Relaxed crystal structures

Bi3O3S (R-3), relaxed in r2SCAN:
{"group": "R-3", "cell": {"a": 6.926, "c": 20.397}, "sites": [["Bi", "18f", -0.0012, 0.3596, 0.0745], ["O", "18f", 0.0236, 0.7447, 0.7014], ["S", "6c", 0, 0, 0.1683]]}

Rh3Bi2S2 (R-3m), relaxed in r2SCAN:
{"group": "R-3m", "cell": {"a": 5.904, "c": 13.429}, "sites": [["Rh", "9e", 0.5, 0, 0], ["Bi", "3a", 0, 0, 0], ["Bi", "3b", 0, 0, 0.5], ["S", "6c", 0, 0, 0.2166]]}

Bi4S (R-3m), relaxed in r2SCAN:
{"group": "R-3m", "cell": {"a": 3.506, "c": 42.377}, "sites": [["S", "3a", 0, 0, 0], ["Bi", "6c", 0, 0, 0.462], ["Bi", "6c", 0, 0, 0.3822]]}

Pt2BiS (P4/nmm), relaxed in r2SCAN:
{"group": "P4/nmm", "origin": 2, "cell": {"a": 6.154, "c": 4.201}, "sites": [["Pt", "4d", 0, 0, 0], ["Bi", "2b", 0.75, 0.25, 0.5], ["S", "2c", 0.25, 0.25, 0.226]]}

Hf2BiS (P63/mmc), relaxed in r2SCAN:
{"group": "P6_3/mmc", "cell": {"a": 3.854, "c": 12.995}, "sites": [["S", "2a", 0, 0, 0], ["Hf", "4f", "1/3", "2/3", 0.0934], ["Bi", "2d", "1/3", "2/3", 0.75]]}

Bi3O3S (P-31m), relaxed in r2SCAN:
{"group": "P-31m", "cell": {"a": 6.835, "c": 6.728}, "sites": [["Bi", "6k", 0.3275, 0, 0.223], ["O", "6k", 0.3406, 0, 0.8817], ["S", "2d", "1/3", "2/3", 0.5]]}

Ir3Bi2S2 (R-3m), relaxed in r2SCAN:
{"group": "R-3m", "cell": {"a": 5.916, "c": 13.747}, "sites": [["Ir", "9e", 0.5, 0, 0], ["Bi", "3a", 0, 0, 0], ["Bi", "3b", 0, 0, 0.5], ["S", "6c", 0, 0, 0.2183]]}

Ir6Bi5S2 (R-3m), relaxed in r2SCAN:
{"group": "R-3m", "cell": {"a": 5.734, "c": 29.572}, "sites": [["Ir", "18h", 0.4917, 0.5083, 0.0886], ["Bi", "6c", 0, 0, 0.0616], ["Bi", "6c", 0, 0, 0.3303], ["Bi", "3b", 0, 0, 0.5], ["S", "6c", 0, 0, 0.1975]]}

Ir6Pb2Bi3S2 (R-3m), relaxed in r2SCAN:
{"group": "R-3m", "cell": {"a": 5.829, "c": 27.53}, "sites": [["Ir", "18h", 0.4944, 0.5056, 0.0831], ["Bi", "6c", 0, 0, 0.0617], ["Pb", "6c", 0, 0, 0.3312], ["Bi", "3b", 0, 0, 0.5], ["S", "6c", 0, 0, 0.1975]]}

Ir3Bi2SeS (R3m), relaxed in r2SCAN:
{"group": "R3m", "cell": {"a": 5.905, "c": 14.148}, "sites": [["Ir", "9b", 0.4981, 0.5019, 0], ["Bi", "3a", 0, 0, 0.0128], ["Bi", "3a", 0, 0, 0.5099], ["S", "3a", 0, 0, 0.2239], ["Se", "3a", 0, 0, 0.7926]]}
